Relaxed structures: amorphous SiO2/HfO2 with an oxide layer of 75% Dy and 25% In

Each slab has the added oxide between SiO2 below and HfO2 above. Learned potentials melted, quenched and relaxed it. DFT then relaxed only its middle, for up to 12 steps.

A slab (Dy6Hf24In2O108Si24), relaxed in r2SCAN:
164
Lattice="10.5 0 0 0 10.5 0 0 0 29" pbc="T T F"
O 0.8 4.905 5.109
O 2.121 7.28 5.093
O 3.674 9.359 5.398
O 4.831 1.484 5.502
O 0.813 2.128 5.454
O 10.127 7.461 5.464
O 3.021 3.514 5.569
Si 0.868 6.426 5.676
O 6.137 9.443 5.733
Si 1.425 3.586 5.857
O 0.05 10.174 5.867
Si 4.831 10.38 5.976
Si 3.241 7.932 6.064
O 5.405 4.219 6.242
O 4.287 6.705 6.249
Si 4.372 2.923 6.258
Si 9.913 8.779 6.417
O 6.742 6.724 6.485
Si 0.687 0.964 6.604
O 8.355 8.876 6.647
Si 6.857 8.357 6.729
Si 5.452 5.758 6.856
O 2.126 0.716 7.347
O 1.055 6.288 7.295
O 1.073 3.748 7.433
O 2.691 8.242 7.582
O 4.603 10.493 7.569
O 10.264 1.556 7.828
O 4.023 2.496 7.801
O 0.096 8.623 7.88
Si 3.498 0.993 8.199
Si 1.317 7.613 8.185
O 6.269 8.581 8.215
O 5.309 5.519 8.463
Si 0.381 2.865 8.587
O 9.538 3.437 9.376
O 1.546 2.804 9.733
O 1.392 7.315 9.731
Si 6.154 8.961 9.735
O 3.398 0.709 9.767
O 6.814 3.791 9.84
Si 5.426 4.714 9.92
O 4.041 3.853 10.04
O 8.572 5.675 10.182
O 7.066 10.245 10.157
Si 8.365 4.088 10.283
O 9.352 8.129 10.438
O 6.802 7.637 10.451
O 4.737 9.004 10.466
Si 2.674 3.391 10.763
Si 0.399 7.949 10.845
Si 8.229 7.063 10.902
Si 3.877 0.833 11.302
O 5.503 5.569 11.307
O 0.983 9.317 11.406
O 5.434 1.197 11.559
O 2.053 4.62 11.605
Si 6.766 0.26 11.675
O 3.059 2.181 11.8
O 8.504 3.747 11.919
O 0.397 6.73 11.933
Dy 5.022 7.55 12.09
O 7.96 1.214 12.177
Si 1.667 5.881 12.509
O 8.075 6.941 12.491
O 3.567 10.306 12.553
O 2.852 6.99 12.685
O 6.612 9.522 12.722
Si 8.312 2.527 13.026
In 1.766 8.984 13.189
Dy 7.188 5.396 13.818
O 9.647 2.254 13.917
O 1.002 5.329 13.908
O 9.775 10.088 13.852
O 1.525 0.977 13.979
O 7.151 3.086 14.019
Dy 8.204 8.636 14.053
O 5.886 7.168 14.188
Hf 3.445 0.923 14.324
Si 10.451 0.915 14.442
O 0.463 7.848 14.567
O 4.275 2.638 14.696
O 8.944 6.237 14.806
Si 0.037 6.281 14.809
O 3.003 9.043 14.835
Dy 5.08 8.5 15.748
O 7.154 9.351 15.835
In 5.872 3.018 15.855
O 4.238 0.269 16.027
O 6.93 4.833 16.03
O 0.132 0.799 16.053
O 0.582 6.091 16.352
Dy 1.77 8.064 16.352
O 3.615 7.014 16.833
O 5.812 1.683 17.617
Dy 7.465 10.469 17.669
O 2.235 1.724 17.834
O 9.59 9.396 17.816
O 9.173 4.129 17.915
O 5.444 4.212 17.92
Hf 7.397 5.285 17.922
O 5.363 9.43 17.925
O 2.204 9.638 17.888
Hf 3.94 0.547 17.985
Hf 0.394 0.613 17.975
O 9.056 1.452 18.027
O 2.201 4.637 18.106
Hf 0.212 5.434 18.233
Hf 4.016 5.65 18.283
O 6.017 6.715 18.425
O 8.891 6.603 18.53
O 0.857 7.28 18.876
Hf 9.407 8.336 19.413
Hf 9.046 2.795 19.512
Hf 5.724 2.893 19.523
Hf 2.22 3.056 19.456
Hf 5.537 8.314 19.531
O 0.455 1.944 19.616
O 3.987 1.877 19.608
O 3.752 7.163 19.622
Hf 2.242 8.548 19.617
O 7.486 9.132 19.691
O 7.363 4.368 19.831
O 7.329 1.763 19.865
O 3.95 4.412 20.023
O 0.419 4.457 20.002
O 0.48 9.641 20.022
O 3.937 9.726 19.984
O 2.186 3.233 21.629
O 5.684 3.235 21.631
O 9.185 3.229 21.633
O 2.186 8.481 21.645
O 5.684 8.482 21.645
O 9.185 8.479 21.644
O 2.186 0.507 21.833
O 5.689 0.507 21.835
O 9.186 0.502 21.838
O 2.185 5.759 21.83
O 5.691 5.759 21.835
O 9.188 5.757 21.831
Hf 0.436 4.645 22.115
Hf 3.937 4.647 22.115
Hf 7.438 4.645 22.119
Hf 0.438 9.893 22.129
Hf 3.936 9.894 22.129
Hf 7.435 9.892 22.131
Hf 2.187 1.984 23.215
Hf 5.687 1.983 23.216
Hf 9.187 1.978 23.217
Hf 2.187 7.226 23.224
Hf 5.688 7.228 23.226
Hf 9.188 7.225 23.224
O 0.437 0.835 23.647
O 3.937 0.836 23.645
O 0.439 3.273 23.586
O 3.933 3.275 23.586
O 7.433 3.272 23.588
O 0.436 6.079 23.646
O 3.937 6.08 23.645
O 7.442 6.079 23.649
O 0.437 8.52 23.601
O 3.935 8.521 23.601
O 7.432 8.519 23.602
O 7.437 0.834 23.651

A slab (Dy6Hf24In2O108Si24), relaxed in r2SCAN:
164
Lattice="10.5 0 0 0 10.5 0 0 0 29" pbc="T T F"
O 8.537 1.519 5.094
O 7.627 9.33 5.13
O 7.318 6.586 5.196
O 9.685 7.836 5.326
O 0.241 3.421 5.436
O 8.149 4.062 5.369
O 1.026 5.926 5.6
O 5.529 4.662 5.741
Si 7.677 0.293 5.824
Si 9.214 2.897 5.753
Si 8.112 7.9 5.76
Si 7.079 5.138 5.93
O 2.837 4.144 5.988
Si 1.261 4.443 6.238
Si 0.442 7.311 6.178
O 6.146 0.677 6.258
O 1.574 8.473 6.444
Si 4.309 4.074 6.666
O 4.557 2.524 6.979
O 8.451 0.153 7.242
O 9.367 2.627 7.351
O 7.882 7.853 7.381
O 7.405 5.312 7.522
Si 5.653 1.527 7.577
O 10.353 6.924 7.629
O 3.285 7.091 7.742
Si 2.449 8.462 7.828
O 0.984 4.418 7.857
Si 8.473 1.536 8.111
O 4.376 4.827 8.101
O 7.002 2.208 8.18
O 3.362 9.729 8.176
Si 7.291 6.694 8.37
O 5.745 7.101 8.518
Si 4.351 6.326 8.677
O 4.993 0.924 8.915
Si 9.84 7.134 9.145
O 1.55 8.481 9.206
O 9.32 1.018 9.396
O 9.497 8.691 9.391
Si 0.788 4.604 9.452
Si 4.152 10.216 9.532
O 8.352 6.52 9.553
O 0.363 6.121 9.918
O 2.243 4.218 10.032
O 3.917 6.504 10.216
Si 9.35 10.087 10.168
O 10.239 3.643 10.286
O 5.284 9.382 10.403
O 2.89 10.402 10.553
Si 1.728 9.239 10.656
O 7.829 10.127 10.781
O 0.311 10.007 10.968
Si 6.35 10.081 11.451
O 3.933 3.087 11.618
Si 2.622 4.013 11.587
Si 3.434 6.855 11.742
O 2.313 8.097 11.675
O 5.594 0.97 11.851
Si 10.307 3.352 11.892
O 9.652 1.875 12.311
O 1.381 3.253 12.322
O 2.706 5.478 12.27
Si 5.189 2.467 12.441
O 6.48 3.377 12.385
O 4.636 7.12 12.745
O 9.517 4.389 12.844
O 6.656 9.333 12.87
O 9.28 9.84 13.048
Si 10.176 0.661 13.339
O 1.234 0.407 13.389
O 8.207 7.298 13.369
Si 8.08 8.887 13.575
Dy 7.956 3.039 13.909
O 4.583 2.196 13.965
Dy 6.169 6.465 14.111
Dy 3.051 0.618 14.398
Dy 9.768 5.914 14.633
O 9.584 1.305 14.763
O 6.152 4.393 14.915
O 0.375 7.683 15.216
O 8.001 9.265 15.166
O 9.093 3.952 15.508
O 7.026 1.806 15.569
O 5.647 7.982 15.577
O 1.139 4.635 15.666
O 1.742 1.685 15.881
O 8.042 6.501 15.856
Hf 5.374 2.942 15.98
Hf 0.061 2.861 16.162
O 2.594 9.576 16.156
Hf 8.252 0.438 16.316
O 4.331 1.139 16.347
Hf 7.335 7.962 16.851
Hf 0.886 8.314 16.88
In 4.226 8.349 17.029
O 3.754 3.888 17.109
O 2.636 7.045 17.141
Hf 2.073 5.131 17.324
Hf 2.723 0.798 17.373
O 9.571 9.32 17.36
O 9.596 1.462 17.458
O 6.883 9.989 17.456
O 0.642 3.62 17.947
O 5.682 7.066 17.925
O 6.084 3.105 17.98
O 0.299 6.597 17.979
O 1.317 10.107 18.487
O 4.013 9.939 18.617
O 7.998 7.689 18.892
Hf 4.387 3.388 19.098
Hf 9.805 10.437 19.138
O 2.809 1.884 19.227
O 2.701 4.551 19.344
Dy 6.178 10.299 19.495
O 8.116 0.914 19.631
Hf 9.658 6.652 19.583
O 8.051 5.285 19.678
Hf 6.419 6.628 19.694
Dy 7.451 3.11 19.754
Hf 1.19 3.304 19.808
In 2.617 10.321 20.136
O 0.268 1.471 20.243
O 5.37 1.774 20.196
O 5.418 4.812 20.156
O 10.221 8.576 20.217
O 0.077 4.916 20.315
O 5.523 8.373 20.329
O 1.454 3.225 21.9
O 6.701 3.23 21.879
O 1.452 6.73 21.902
O 6.699 6.734 21.881
O 1.453 10.232 21.901
O 6.699 10.241 21.878
O 4.172 3.232 22.083
O 9.426 3.227 22.087
O 4.17 6.734 22.079
O 9.427 6.731 22.09
O 4.17 10.233 22.081
O 9.426 10.23 22.085
Hf 0.044 1.479 22.382
Hf 5.289 1.483 22.362
Hf 0.041 4.979 22.384
Hf 5.288 4.984 22.363
Hf 0.042 8.481 22.384
Hf 5.287 8.485 22.36
Hf 2.708 3.229 23.482
Hf 7.949 3.228 23.468
Hf 2.708 6.731 23.482
Hf 7.949 6.732 23.469
Hf 2.708 10.231 23.483
Hf 7.949 10.232 23.466
O 6.657 1.488 23.838
O 6.656 4.985 23.836
O 6.657 8.49 23.831
O 1.413 1.483 23.859
O 3.857 1.48 23.899
O 9.099 1.478 23.901
O 1.411 4.981 23.859
O 3.855 4.983 23.897
O 9.095 4.978 23.9
O 1.412 8.482 23.859
O 3.857 8.481 23.898
O 9.097 8.482 23.902

A slab (Dy6Hf24In2O108Si24), relaxed in r2SCAN:
164
Lattice="10.5 0 0 0 10.5 0 0 0 29" pbc="T T F"
O 0.289 7.352 5.229
O 8.168 8.371 5.228
O 7.539 0.433 5.388
O 8.546 5.795 5.437
O 2.95 8.216 5.434
O 5.524 9.154 5.359
O 7.878 3.098 5.763
Si 9.219 7.242 5.762
Si 7.068 9.426 5.829
O 3.415 0.221 6.09
O 10.325 4.081 6.134
Si 4.06 9.236 6.089
O 9.895 1.526 6.156
Si 1.636 7.568 6.156
Si 8.265 1.59 6.265
O 1.94 2.366 6.283
Si 8.732 4.411 6.256
Si 0.412 2.685 6.699
O 2.099 6.208 6.928
Si 2.875 1.327 7.134
O 1.203 8.597 7.346
O 9.375 7.399 7.38
O 7.112 9.356 7.461
O 4.313 8.902 7.64
O 7.849 1.303 7.843
O 4.19 2.051 7.779
O 8.316 4.594 7.8
Si 10.303 8.498 8.143
O 9.588 9.929 8.093
O 1.874 0.763 8.324
O 0.317 2.795 8.328
O 5.764 4.244 8.329
O 3.12 4.274 8.354
Si 2.657 5.803 8.403
Si 8.041 10.284 8.429
Si 4.426 3.384 8.682
O 3.954 6.67 8.859
Si 7.212 4.662 8.976
Si 3.953 8.289 9.079
Si 0.981 1.682 9.358
O 1.53 6.041 9.546
O 7.068 6.19 9.546
O 10.465 8.143 9.707
O 2.489 8.528 9.764
O 7.513 10.159 9.919
O 10.483 0.758 10.25
O 4.517 3.021 10.236
Si 1.331 7.488 10.24
O 4.904 9.045 10.162
O 7.705 3.793 10.275
O 1.983 2.385 10.433
Si 7.629 6.514 11.043
Si 3.414 2.326 11.181
O 9.177 6.259 11.2
O 3.881 0.79 11.411
Si 7.476 9.555 11.406
O 7.167 7.992 11.485
Si 4.581 9.855 11.537
Si 10.298 0.29 11.824
Si 7.546 3.918 11.916
O 1.459 7.32 11.861
O 6.792 5.473 12.088
O 8.879 9.961 12.062
O 1.067 9.828 12.229
O 6.107 10.17 12.184
O 6.476 2.858 12.413
O 3.598 8.948 12.452
O 3.422 3.141 12.561
O 10.233 1.536 12.754
Si 2.008 8.64 12.761
O 8.803 4.013 12.914
Dy 10.244 5.699 12.953
O 1.031 4.001 13.4
Si 2.549 3.765 13.798
Dy 6.329 1.511 14.001
Dy 5.615 5.349 14.178
O 9.55 7.264 14.184
O 3.342 5.103 14.303
O 1.948 8.159 14.268
Dy 10.365 2.309 14.669
O 2.443 2.56 14.909
O 5.514 3.291 15.038
O 4.758 0.488 15.268
O 8.069 1.61 15.307
O 4.702 7.113 15.28
O 7.449 5.599 15.358
O 0.016 0.294 15.608
Hf 2.685 6.85 15.583
O 7.374 8.798 15.634
O 1.056 5.684 15.673
Hf 8.653 7.197 15.804
Hf 3.887 2.033 16.214
Dy 5.206 9.041 16.261
Hf 8.599 10.393 16.413
O 9.82 3.594 16.506
Dy 7.478 3.741 16.564
O 2.684 8.438 17.01
O 9.616 8.624 17.07
In 1.069 9.941 17.263
O 2.816 3.47 17.45
Hf 0.573 4.849 17.397
O 6.712 0.1 17.48
O 2.738 0.912 17.549
O 5.39 2.742 17.47
O 9.523 6.145 17.513
O 2.808 5.998 17.579
O 6.089 5.276 17.676
O 9.612 0.674 17.947
Hf 4.285 4.678 18.207
O 5.194 8.395 18.423
O 7.911 3.127 18.693
O 0.719 3.346 18.925
Hf 2.551 7.416 19.024
O 0.958 8.672 19.026
In 6.401 6.757 19.134
Hf 9.671 7.49 19.077
Hf 9.615 2.087 19.236
Hf 2.444 2.205 19.154
O 7.911 8.516 19.215
Hf 6.415 9.806 19.245
Hf 6.121 2.304 19.291
O 0.97 6.173 19.481
O 4.844 0.682 19.666
O 4.324 3.352 19.691
O 4.318 6.147 19.685
O 7.743 0.866 19.81
O 0.982 0.98 19.765
O 8.191 6.033 19.785
O 6.219 2.103 21.35
O 9.722 2.101 21.35
O 2.715 7.354 21.346
O 6.222 7.352 21.348
O 9.724 7.351 21.348
O 2.723 2.106 21.351
O 2.721 4.828 21.541
O 6.222 4.826 21.541
O 9.722 4.823 21.537
O 2.722 10.08 21.542
O 6.221 10.076 21.54
O 9.722 10.075 21.539
Hf 0.973 0.696 21.833
Hf 4.472 0.696 21.834
Hf 7.972 0.694 21.832
Hf 0.971 5.945 21.83
Hf 4.471 5.943 21.829
Hf 7.973 5.943 21.83
Hf 2.721 3.36 22.934
Hf 6.221 3.358 22.933
Hf 9.722 3.359 22.932
Hf 2.72 8.608 22.93
Hf 6.221 8.609 22.929
Hf 9.722 8.608 22.93
O 0.972 2.068 23.305
O 4.472 2.069 23.306
O 7.971 2.067 23.302
O 0.971 7.317 23.303
O 4.467 7.318 23.297
O 7.973 7.317 23.3
O 0.969 4.51 23.359
O 4.471 4.51 23.359
O 7.973 4.509 23.36
O 0.97 9.759 23.36
O 4.472 9.758 23.359
O 7.971 9.758 23.359

A slab (Dy6Hf24In2O108Si24), relaxed in r2SCAN:
164
Lattice="10.5 0 0 0 10.5 0 0 0 29" pbc="T T F"
O 8.62 4.161 5.128
O 5.714 4.137 5.321
O 0.747 5.16 5.286
O 2.702 7.331 5.414
O 5.277 7.773 5.6
O 3.892 2.138 5.748
O 7.341 6.293 5.737
Si 7.195 4.681 5.799
Si 10.064 4.243 5.948
O 3.81 9.864 5.925
O 3.202 4.806 6.037
Si 2.022 5.938 6.003
Si 4.367 3.67 6.171
Si 3.845 8.242 6.168
O 0.061 2.708 6.297
O 7.486 8.92 6.386
Si 6.628 7.547 6.454
O 9.301 0.423 6.566
Si 3.911 0.792 6.706
Si 8.727 9.537 7.217
O 7.202 4.192 7.336
O 9.757 8.275 7.3
Si 9.943 1.676 7.421
O 9.688 4.899 7.399
O 1.394 6.51 7.386
O 2.667 0.768 7.717
O 5.21 1.019 7.702
O 4.679 3.568 7.76
O 3.847 7.892 7.772
O 6.277 7.185 8.021
Si 0.535 7.675 8.106
Si 8.517 4.153 8.256
O 1.433 8.998 8.35
O 8.979 2.593 8.373
O 0.371 0.977 8.553
Si 5.148 2.332 8.689
O 8.257 10.079 8.668
Si 1.675 0.043 8.754
Si 4.896 7.31 8.879
O 4.244 5.975 9.482
O 0.176 6.811 9.467
O 6.355 2.419 9.722
O 3.738 2.499 9.679
O 1.404 4.261 9.685
O 8.995 4.794 9.703
O 5.002 8.419 10.022
Si 0.081 5.282 10.067
O 2.172 0.175 10.267
Si 8.287 9.825 10.294
Si 2.673 3.467 10.413
O 7.426 8.504 10.754
O 9.75 9.452 10.882
O 7.844 0.723 10.999
Si 4.061 6.025 11.103
Si 6.941 2.07 11.252
Si 5.937 8.118 11.325
O 3.476 4.532 11.381
O 1.955 2.507 11.605
O 5.561 6.484 11.617
O 2.98 7.106 11.63
Si 2.027 0.824 11.731
O 0.113 5.263 11.687
O 7.506 3.498 11.825
O 0.665 0.372 12.446
O 5.894 1.642 12.431
Si 10.29 9.486 12.438
O 5.574 9.021 12.538
O 3.294 0.319 12.573
O 0.769 8.176 12.634
Dy 8.589 5.21 12.885
Si 2.143 7.41 12.999
In 1.213 4.064 13.19
In 5.852 3.359 13.534
O 9.197 9.48 13.601
O 7.42 7.222 13.713
O 9.8 3.74 13.829
O 2.043 6.003 13.79
O 3.986 3.827 14.004
O 2.958 8.462 13.985
Dy 6.992 9.403 14.032
Si 3.286 10.158 14.06
O 7.193 4.519 14.567
O 4.696 9.945 14.823
O 2.167 0.344 14.927
O 1.587 3.71 15.247
O 9.284 6.177 15.171
Hf 3.274 4.983 15.428
O 5.017 6.224 15.394
Hf 7.13 6.39 15.457
Hf 4.312 8.105 15.835
O 6.376 8.361 15.873
Dy 9.841 4.173 16.002
Dy 9.829 8.128 16.168
O 2.65 6.851 16.309
Dy 2.074 1.758 16.564
O 8.667 9.856 16.71
O 3.636 4.027 17.103
O 3.932 0.939 17.2
O 10.491 2.433 17.252
O 8.093 7.084 17.278
O 0.819 10.432 17.593
O 7.8 4.288 17.741
O 0.652 4.912 17.661
O 4.463 8.766 17.663
O 0.397 7.689 17.948
Dy 6.83 9.363 17.941
Hf 9.461 0.814 18.003
O 7.452 1.193 18.18
Hf 1.977 6.367 18.176
O 4.098 6.181 18.579
O 2.415 2.513 18.96
Hf 7.732 6.005 18.956
Hf 4.037 0.977 19.062
Hf 4.106 4.181 19.062
O 5.343 2.528 19.214
Hf 7.395 2.94 19.221
Hf 0.578 3.535 19.173
Hf 0.905 9.216 19.211
O 6.419 7.573 19.29
O 9.384 2.386 19.494
Hf 4.452 7.989 19.506
O 2.371 7.77 19.552
O 5.493 10.113 19.64
O 9.57 10.072 19.611
O 2.223 4.929 19.718
O 6.124 4.864 19.678
O 9.381 5.176 19.756
O 2.494 10.335 19.778
O 0.639 3.686 21.354
O 4.138 3.692 21.351
O 7.646 3.686 21.354
O 0.642 8.935 21.361
O 4.141 8.94 21.359
O 7.65 8.935 21.362
O 4.142 6.218 21.547
O 0.638 0.963 21.557
O 4.14 0.966 21.551
O 7.642 0.962 21.555
O 0.641 6.214 21.555
O 7.643 6.215 21.551
Hf 2.392 5.104 21.835
Hf 5.891 5.105 21.834
Hf 9.392 5.101 21.839
Hf 9.392 10.35 21.848
Hf 2.388 10.352 21.844
Hf 5.89 10.353 21.843
Hf 0.639 2.441 22.942
Hf 4.139 2.441 22.936
Hf 7.64 2.439 22.94
Hf 0.642 7.687 22.946
Hf 4.143 7.688 22.941
Hf 7.645 7.686 22.945
O 2.389 3.736 23.31
O 5.888 3.735 23.306
O 9.389 3.735 23.315
O 2.39 8.984 23.318
O 5.893 8.984 23.315
O 9.395 8.982 23.324
O 2.39 1.296 23.366
O 5.888 1.295 23.364
O 9.388 1.293 23.37
O 2.395 6.541 23.363
O 5.892 6.542 23.362
O 9.391 6.54 23.367

A slab (Dy6Hf24In2O108Si24), relaxed in r2SCAN:
164
Lattice="10.5 0 0 0 10.5 0 0 0 29" pbc="T T F"
O 6.755 5.609 5.265
O 3.919 6.022 5.256
O 9.316 6.219 5.273
O 10.026 8.776 5.272
O 8.464 3.611 5.44
O 1.366 6.71 5.438
O 8.96 0.891 5.654
Si 8.218 5.173 5.839
Si 10.4 7.28 5.84
Si 5.292 5.45 5.939
O 2.693 2.35 5.952
O 5.055 3.831 6.006
O 0.951 0.298 6.12
Si 9.948 10.167 6.122
Si 2.692 6.386 6.29
Si 8.991 2.382 6.359
O 4.995 1.237 6.647
Si 4.161 2.634 6.624
O 0.071 2.704 6.631
Si 1.38 1.749 6.718
O 3.12 7.67 7.184
O 5.401 6.365 7.306
O 5.299 9.043 7.258
O 2.547 5.173 7.383
O 8.339 5.241 7.458
O 10.437 7.407 7.471
O 9.418 9.768 7.62
O 8.08 2.36 7.713
Si 5.199 0.071 7.773
Si 4.609 7.704 7.841
O 3.86 3.095 8.146
O 1.715 1.569 8.281
O 6.625 0.3 8.481
Si 9.597 8.398 8.47
Si 3.162 4.442 8.711
O 8.208 7.57 8.739
O 3.906 0.121 8.751
Si 8.342 5.941 8.899
Si 7.4 1.613 9.032
Si 2.709 1 9.415
O 4.583 7.643 9.428
O 9.891 5.58 9.481
O 1.816 4.125 9.567
O 6.109 2.387 9.777
O 4.093 5.226 9.761
O 10.241 8.818 9.862
O 8.428 1.139 10.149
O 7.438 5.301 10.07
O 1.672 0.231 10.327
Si 0.485 4.733 10.343
O 3.515 2.036 10.447
Si 4.854 6.572 10.643
Si 5.108 1.743 10.914
Si 0.653 9.646 10.947
O 5.308 0.185 11.167
O 10.437 3.511 11.187
O 1.3 5.782 11.341
O 1.736 8.484 11.295
O 6.035 7.531 11.388
Si 7.182 4.786 11.63
O 5.526 5.184 11.582
In 6.748 9.417 11.702
O 3.634 6.704 11.818
Si 2.031 7.087 11.945
Dy 9.316 1.875 11.956
O 7.495 3.254 11.993
Dy 3.558 4.141 11.957
O 10.268 10.349 12.064
O 5.003 2.53 12.342
O 7.606 5.63 12.935
O 7.571 0.354 13.181
O 1.695 7.223 13.487
Dy 5.797 6.58 13.556
O 6.883 8.523 13.683
O 4.17 4.793 13.872
Dy 6.624 2.376 14.01
O 0.319 4.992 14.132
O 8.781 2.53 14.429
Si 7.517 9.78 14.456
Si 1.125 6.266 14.643
O 9.045 9.465 15.075
O 10.469 7.124 15.454
In 9.62 4.187 15.596
O 2.363 6.026 15.644
O 6.649 10.481 15.583
Dy 10.076 1.068 15.744
O 5.723 3.298 15.738
O 5.524 6.351 15.739
Hf 4.279 4.814 15.867
O 1.139 10.232 15.944
O 0.74 2.86 15.978
Si 9.464 8.196 16.089
O 8.024 7.671 16.535
O 8.061 4.601 17.088
O 7.973 1.435 17.424
O 2.941 4.461 17.467
O 10.3 8.527 17.479
O 0.152 4.801 17.61
Hf 6.582 6.623 17.63
O 2.707 8.432 17.638
O 2.639 1.364 17.676
O 5.387 1.388 17.68
O 5.465 4.856 17.744
Dy 1.591 6.557 17.717
O 5.625 8.43 17.664
Hf 6.554 10.282 17.727
Hf 6.654 3.079 17.77
O 0.085 1.254 17.864
Hf 1.443 3.004 17.926
Hf 1.56 10.106 17.854
O 8.171 6.605 18.989
O 8.149 9.938 18.982
Hf 9.321 4.85 19.101
Hf 4.016 1.349 19.219
Hf 9.179 1.354 19.204
Hf 4.108 8.351 19.151
O 8.132 3.163 19.287
Hf 4.068 4.76 19.256
O 3.041 6.507 19.308
Hf 9.351 8.296 19.291
O 3.002 10.096 19.475
O 0.155 3.11 19.602
O 2.892 3.089 19.551
O 5.495 3.09 19.587
O 0.161 6.634 19.6
O 5.546 6.64 19.56
O 0.197 9.947 19.639
O 5.515 10.149 19.585
O 4.33 1.338 21.286
O 9.58 1.343 21.283
O 4.333 4.838 21.286
O 9.583 4.844 21.285
O 4.335 8.344 21.289
O 9.587 8.336 21.286
O 1.605 1.337 21.479
O 6.854 1.339 21.483
O 1.608 4.838 21.481
O 6.858 4.839 21.48
O 1.613 8.337 21.48
O 6.861 8.336 21.482
Hf 0.491 3.088 21.767
Hf 5.74 3.089 21.77
Hf 0.493 6.589 21.77
Hf 5.744 6.588 21.77
Hf 0.493 10.086 21.766
Hf 5.741 10.087 21.771
Hf 3.076 1.337 22.868
Hf 8.325 1.338 22.868
Hf 3.076 4.836 22.87
Hf 8.328 4.838 22.869
Hf 3.079 8.337 22.871
Hf 8.33 8.337 22.87
O 4.367 3.087 23.238
O 9.618 3.091 23.236
O 4.37 6.585 23.239
O 9.621 6.588 23.242
O 4.37 10.089 23.244
O 9.62 10.09 23.234
O 1.927 3.086 23.296
O 7.177 3.09 23.297
O 1.929 6.588 23.3
O 7.18 6.588 23.299
O 1.928 10.086 23.295
O 7.179 10.087 23.296

A slab (Dy6Hf24In2O108Si24), relaxed in r2SCAN:
164
Lattice="10.5 0 0 0 10.5 0 0 0 29" pbc="T T F"
O 10.09 9.16 5.217
O 9.346 1.275 5.301
O 10.116 6.56 5.286
O 9.196 4.045 5.432
O 2.081 8.043 5.526
Si 0.441 7.893 5.798
O 7.469 5.895 5.967
Si 9.2 10.285 5.993
Si 9.087 5.543 6.078
O 4.703 9.292 6.117
O 7.614 9.796 6.089
Si 9.341 2.633 6.222
O 5.853 1.203 6.283
O 4.55 5.86 6.273
Si 3.198 8.731 6.598
Si 6.062 10.117 6.628
O 5.995 3.833 6.744
Si 6.083 5.442 6.74
O 0.166 2.857 7.124
Si 6.465 2.39 7.226
O 8.076 2.392 7.201
O 2.293 9.936 7.193
O 0.282 7.858 7.44
O 10.027 10.475 7.398
O 1.754 5.787 7.541
Si 3.392 6.002 7.474
O 9.614 5.577 7.654
O 3.493 7.612 7.751
Si 1.002 10.329 8.092
O 6.267 6.156 8.183
Si 0.398 6.431 8.25
O 6.15 9.936 8.245
O 3.85 4.76 8.444
O 1.461 1.271 8.673
O 6.029 2.026 8.744
Si 0.568 2.601 8.666
O 1.492 3.764 9.29
O 0.804 9.41 9.388
Si 6.278 0.596 9.484
O 9.717 2.48 9.508
Si 3.006 4.134 9.722
In 6.893 5.12 9.778
O 0.382 6.336 9.825
O 7.746 0.831 10.198
O 3.756 2.957 10.482
Si 8.554 2.23 10.593
O 5.158 0.44 10.695
O 7.539 3.47 10.67
O 8.343 6.387 10.694
O 2.966 5.406 10.777
Si 0.904 9.082 10.925
Si 9.891 6.574 11.074
O 2.217 8.162 11.169
O 5.597 5.842 11.351
O 10.135 8.156 11.437
O 6.443 9.055 11.791
Si 4.093 5.616 11.894
O 9.334 2.116 12.016
O 0.866 10.249 12.013
Si 5.354 10.116 12.131
Dy 3.567 2.119 12.404
O 10.254 5.679 12.377
Dy 7.091 7.213 12.42
Si 2.885 8.253 12.64
O 3.866 9.536 12.577
O 1.503 2.449 12.778
O 4.054 4.322 12.913
O 3.701 6.866 12.872
Si 10.458 2.335 13.172
O 5.483 0.697 13.34
O 8.761 8.492 13.59
Hf 0.002 9.432 13.702
O 1.765 8.323 13.835
Si 9.666 5.288 13.864
O 9.973 3.693 14.044
O 10.227 0.975 14.123
O 8.153 5.837 14.052
O 6.216 7.715 14.315
O 4.511 2.639 14.638
Si 4.257 4.227 14.566
O 5.348 5.366 14.944
O 10.337 6.257 14.968
Hf 8.33 7.586 15.348
O 2.946 4.562 15.384
Hf 5.717 1.019 15.474
O 7.215 2.147 15.539
Si 5.4 6.938 15.478
Dy 1.921 6.438 15.706
O 10.13 9.195 15.699
O 7.194 9.884 15.823
Dy 8.916 0.801 15.912
O 3.965 7.523 15.999
O 6.548 7.181 16.612
O 5.114 1.914 17.211
O 8.815 7.712 17.39
O 8.984 2.241 17.511
Dy 7.031 3.506 17.546
O 1.599 5.103 17.535
O 1.651 7.657 17.478
O 5.151 9.84 17.482
O 1.546 2.313 17.554
O 5.223 4.813 17.625
O 8.79 4.944 17.579
O 1.752 10.124 17.649
Dy 3.369 3.547 17.678
Hf 3.365 8.881 17.843
Hf 0.007 8.891 17.945
Hf 7.062 8.932 17.869
O 8.777 10.168 17.856
In 10.492 3.643 17.988
O 3.676 7.31 19.001
Hf 5.189 0.909 19.114
Hf 8.691 6.186 19.121
Hf 1.695 1.059 19.165
O 6.926 2.039 19.184
Hf 5.284 5.97 19.212
Hf 1.711 6.227 19.186
O 6.874 7.348 19.154
Hf 8.784 1.12 19.291
O 3.52 2.034 19.322
O 10.445 7.397 19.315
O 10.48 2.132 19.628
O 7.024 4.827 19.627
O 3.4 4.859 19.616
O 3.512 9.99 19.575
O 6.862 10.029 19.59
O 0.033 10.09 19.62
O 10.497 4.933 19.673
O 1.718 0.714 21.294
O 5.229 0.708 21.299
O 8.729 0.713 21.296
O 1.713 5.961 21.291
O 5.229 5.958 21.293
O 8.717 5.964 21.294
O 1.718 3.438 21.485
O 5.221 3.432 21.483
O 8.719 3.437 21.487
O 1.724 8.688 21.481
O 5.226 8.685 21.486
O 8.725 8.686 21.491
Hf 3.47 4.551 21.772
Hf 6.97 4.555 21.777
Hf 10.467 4.556 21.775
Hf 3.474 9.804 21.778
Hf 6.977 9.804 21.78
Hf 10.474 9.808 21.778
Hf 1.719 1.971 22.876
Hf 5.222 1.97 22.878
Hf 8.721 1.97 22.878
Hf 1.72 7.221 22.871
Hf 5.223 7.218 22.875
Hf 8.723 7.218 22.879
O 3.471 0.679 23.245
O 6.978 0.68 23.249
O 3.471 5.928 23.237
O 10.468 5.93 23.247
O 10.474 0.68 23.252
O 3.47 3.12 23.303
O 6.967 3.121 23.306
O 10.469 3.122 23.305
O 6.972 5.928 23.251
O 3.471 8.368 23.303
O 6.971 8.37 23.308
O 10.477 8.371 23.305
